Relaxed structures: Pnnm NiSb2(010) on R-3c TeO3(01-12)

5 cells of NiSb2(010) on 4 of TeO3(01-12), with [100] along [01-1-1]; the film is strained by +1.5% and +0.2% in the plane and −0.4% along its normal. The learned potential PET-MAD placed the film on the substrate, for up to three pairs of terminations. DFT then relaxed up to 6 Å on each side of the interface, with the rest of the substrate held and the rest of the film rigid, and the same atoms of each slab alone.

The interface (20 Ni, 144 O, 40 Sb and 48 Te atoms), relaxed in r2SCAN+rVV10:
252
Lattice="0 5.1811 0 -19.5322 0 0 0 0 48" pbc="T T F"
O -17.724 4.127 7.221
O -12.841 4.127 7.221
O -7.958 4.127 7.221
O -3.075 4.127 7.221
O -16.064 2.418 8.393
O -11.181 2.418 8.393
O -6.298 2.418 8.393
O -1.415 2.418 8.393
O -15.396 5.045 8.495
O -10.513 5.045 8.495
O -5.63 5.045 8.495
O -0.747 5.045 8.495
Te -17.078 4.055 8.896
Te -12.195 4.055 8.896
Te -7.312 4.055 8.896
Te -2.429 4.055 8.896
Te -14.663 1.45 9.245
Te -9.78 1.45 9.245
Te -4.897 1.45 9.245
Te -0.014 1.45 9.245
O -17.884 0.573 9.53
O -13.001 0.573 9.53
O -8.118 0.573 9.53
O -3.235 0.573 9.53
O -18.621 3.06 9.625
O -13.738 3.06 9.625
O -8.855 3.06 9.625
O -3.972 3.06 9.625
O -16.397 3.898 10.762
O -11.514 3.898 10.762
O -6.631 3.898 10.762
O -1.748 3.898 10.762
O -15.446 1.294 10.929
O -10.563 1.294 10.929
O -5.68 1.294 10.929
O -0.796 1.294 10.929
O -17.964 2.102 12.104
O -13.081 2.102 12.104
O -8.198 2.102 12.104
O -3.315 2.102 12.104
O -18.676 4.711 12.088
O -13.793 4.711 12.088
O -8.91 4.711 12.088
O -4.027 4.711 12.088
Te -17.088 3.747 12.598
Te -12.205 3.747 12.598
Te -7.322 3.747 12.598
Te -2.439 3.747 12.598
Te -19.528 1.151 12.677
Te -14.645 1.151 12.677
Te -9.762 1.151 12.677
Te -4.879 1.151 12.677
O -16.213 0.186 13.153
O -11.33 0.186 13.153
O -6.447 0.186 13.153
O -1.564 0.186 13.153
O -15.527 2.777 13.153
O -10.644 2.777 13.153
O -5.761 2.777 13.153
O -0.877 2.777 13.153
O -18.846 1.013 14.428
O -13.963 1.013 14.428
O -9.08 1.013 14.428
O -4.197 1.013 14.428
O -17.777 3.604 14.428
O -12.894 3.604 14.428
O -8.011 3.604 14.428
O -3.128 3.604 14.428
O -16.213 1.84 15.703
O -11.33 1.84 15.703
O -6.447 1.84 15.703
O -1.564 1.84 15.703
O -15.527 4.431 15.703
O -10.644 4.431 15.703
O -5.761 4.431 15.703
O -0.877 4.431 15.703
Te -14.649 0.869 16.202
Te -9.766 0.869 16.202
Te -4.883 0.869 16.202
Te 0 0.869 16.202
Te -17.091 3.459 16.202
Te -12.208 3.459 16.202
Te -7.325 3.459 16.202
Te -2.441 3.459 16.202
O -18.655 2.487 16.701
O -13.772 2.487 16.701
O -8.889 2.487 16.701
O -4.005 2.487 16.701
O -17.968 5.078 16.701
O -13.085 5.078 16.701
O -8.202 5.078 16.701
O -3.319 5.078 16.701
O -15.336 0.724 17.976
O -10.453 0.724 17.976
O -5.57 0.724 17.976
O -0.686 0.724 17.976
O -16.404 3.314 17.976
O -11.521 3.314 17.976
O -6.638 3.314 17.976
O -1.755 3.314 17.976
O -17.968 1.551 19.251
O -13.085 1.551 19.251
O -8.202 1.551 19.251
O -3.319 1.551 19.251
O -18.655 4.141 19.251
O -13.772 4.141 19.251
O -8.889 4.141 19.251
O -4.005 4.141 19.251
Te -14.649 0.579 19.75
Te -9.766 0.579 19.75
Te -4.883 0.579 19.75
Te 0 0.579 19.75
Te -17.091 3.17 19.75
Te -12.208 3.17 19.75
Te -7.325 3.17 19.75
Te -2.441 3.17 19.75
O -15.527 2.198 20.249
O -10.644 2.198 20.249
O -5.761 2.198 20.249
O -0.877 2.198 20.249
O -16.213 4.788 20.249
O -11.33 4.788 20.249
O -6.447 4.788 20.249
O -1.564 4.788 20.249
O -18.846 0.434 21.524
O -13.963 0.434 21.524
O -9.08 0.434 21.524
O -4.197 0.434 21.524
O -17.777 3.025 21.524
O -12.894 3.025 21.524
O -8.011 3.025 21.524
O -3.128 3.025 21.524
O -16.213 1.261 22.799
O -11.33 1.261 22.799
O -6.447 1.261 22.799
O -1.564 1.261 22.799
O -15.527 3.852 22.799
O -10.644 3.852 22.799
O -5.761 3.852 22.799
O -0.877 3.852 22.799
Te -14.647 0.293 23.304
Te -9.766 0.288 23.295
Te -4.884 0.291 23.281
Te 0.001 0.291 23.29
Te -17.083 2.885 23.324
Te -12.201 2.884 23.32
Te -7.321 2.878 23.32
Te -2.441 2.884 23.314
O -18.65 1.911 23.829
O -13.789 1.936 23.791
O -8.898 1.916 23.806
O -4.017 1.917 23.783
O -17.957 4.515 23.797
O -13.073 4.517 23.785
O -8.2 4.5 23.804
O -3.301 4.526 23.761
O -5.636 0.185 25.032
O -15.35 0.185 25.093
O -10.473 0.15 25.067
O -0.687 0.165 25.07
O -16.367 2.795 25.147
O -11.497 2.806 25.132
O -6.644 2.772 25.147
O -1.752 2.78 25.128
O -12.89 0.829 26.044
O -4.168 3.399 26.029
O -3.163 0.715 26.094
O -8.051 0.754 26.117
O -17.741 0.806 26.247
O -13.81 3.554 26.244
O -18.658 3.542 26.26
O -8.932 3.489 26.364
Te -4.762 5.043 26.688
Te -19.371 0.007 26.764
Te -14.432 0.036 26.773
Te -2.58 2.395 26.822
Te -9.636 5.159 26.772
Te -12.238 2.446 26.873
Te -7.333 2.38 26.894
Te -17.074 2.49 26.906
O -0.713 1.56 27.343
O -5.469 1.456 27.41
O -15.264 1.606 27.392
O -10.467 1.559 27.359
O -11.12 4.212 27.591
O -6.347 4.197 27.556
O -1.227 4.185 27.688
O -15.813 4.288 27.802
O -3.789 4.574 28.27
O -13.403 0.181 28.584
O -8.902 0.101 28.698
O -18.632 5.138 28.732
Sb -7.221 4.539 29.452
Sb -11.78 4.593 29.544
Sb -0.77 4.531 29.634
Sb -15.894 4.565 29.823
Sb -4.066 4.896 30.149
Ni -9.961 0.846 30.366
Ni -13.915 0.678 30.521
Ni -17.771 0.81 30.45
Ni -6.046 0.948 30.804
Ni -2.109 0.944 30.853
Sb -11.94 2.147 31.242
Sb -15.819 2.149 31.325
Sb -8.079 2.256 31.287
Sb -0.087 2.266 31.343
Sb -4.079 2.384 31.459
Sb -9.934 4.813 32.647
Sb -17.769 4.82 32.739
Sb -13.827 4.798 32.763
Sb -6.086 4.833 32.931
Sb -2.103 4.83 32.973
Ni -15.808 3.378 33.591
Ni -11.877 3.36 33.562
Ni -8.032 3.372 33.629
Ni -4.092 3.407 33.742
Ni -0.146 3.376 33.657
Sb -9.954 1.905 34.447
Sb -17.739 1.938 34.485
Sb -13.84 1.939 34.463
Sb -6.071 1.984 34.551
Sb -2.115 1.991 34.571
Sb -15.803 4.555 35.901
Sb -11.896 4.555 35.901
Sb -7.99 4.555 35.901
Sb -4.083 4.555 35.901
Sb -0.177 4.555 35.901
Ni -17.756 0.809 36.76
Ni -13.85 0.809 36.76
Ni -9.944 0.809 36.76
Ni -6.037 0.809 36.76
Ni -2.131 0.809 36.76
Sb -15.803 2.235 37.597
Sb -11.897 2.235 37.597
Sb -7.99 2.235 37.597
Sb -4.084 2.235 37.597
Sb -0.177 2.235 37.597
Sb -17.756 5.022 39.192
Sb -13.85 5.022 39.192
Sb -9.943 5.022 39.192
Sb -6.037 5.022 39.192
Sb -2.13 5.022 39.192
Ni -15.805 3.466 39.712
Ni -11.898 3.466 39.712
Ni -7.992 3.466 39.712
Ni -4.085 3.466 39.712
Ni -0.179 3.466 39.712
Sb -17.758 2.297 40.786
Sb -13.851 2.297 40.786
Sb -9.945 2.297 40.786
Sb -6.038 2.297 40.786
Sb -2.132 2.297 40.786

The strained slab of Pnnm NiSb2(010) alone (20 Ni and 40 Sb atoms), relaxed in r2SCAN+rVV10:
60
Lattice="0 5.1811 0 -19.5322 0 0 0 0 25.6" pbc="T T F"
Sb -15.811 4.94 7.241
Sb -11.905 4.939 7.241
Sb -7.998 4.939 7.241
Sb -4.092 4.94 7.241
Sb -0.186 4.94 7.241
Ni -17.764 0.941 8.277
Ni -13.858 0.941 8.277
Ni -9.951 0.941 8.276
Ni -6.045 0.941 8.277
Ni -2.139 0.941 8.277
Sb -15.811 2.476 8.811
Sb -11.905 2.476 8.811
Sb -7.999 2.476 8.812
Sb -4.092 2.477 8.812
Sb -0.185 2.476 8.811
Sb -17.764 4.837 10.376
Sb -13.857 4.837 10.376
Sb -9.951 4.837 10.376
Sb -6.045 4.838 10.376
Sb -2.138 4.838 10.376
Ni -15.81 3.427 11.252
Ni -11.904 3.427 11.252
Ni -7.998 3.427 11.252
Ni -4.091 3.427 11.252
Ni -0.185 3.427 11.252
Sb -17.763 1.982 12.098
Sb -13.857 1.981 12.098
Sb -9.95 1.982 12.098
Sb -6.044 1.982 12.098
Sb -2.138 1.982 12.098
Sb -15.81 4.587 13.494
Sb -11.903 4.587 13.494
Sb -7.997 4.587 13.494
Sb -4.09 4.587 13.494
Sb -0.184 4.587 13.494
Ni -17.764 0.842 14.353
Ni -13.857 0.842 14.353
Ni -9.951 0.842 14.353
Ni -6.044 0.842 14.353
Ni -2.138 0.842 14.353
Sb -15.81 2.267 15.19
Sb -11.904 2.267 15.19
Sb -7.997 2.267 15.19
Sb -4.091 2.267 15.19
Sb -0.185 2.267 15.19
Sb -17.763 5.054 16.785
Sb -13.857 5.054 16.785
Sb -9.95 5.054 16.785
Sb -6.044 5.054 16.785
Sb -2.138 5.054 16.785
Ni -15.812 3.498 17.305
Ni -11.905 3.498 17.305
Ni -7.999 3.498 17.305
Ni -4.092 3.498 17.305
Ni -0.186 3.498 17.305
Sb -17.765 2.33 18.379
Sb -13.858 2.33 18.379
Sb -9.952 2.33 18.379
Sb -6.045 2.33 18.379
Sb -2.139 2.33 18.379
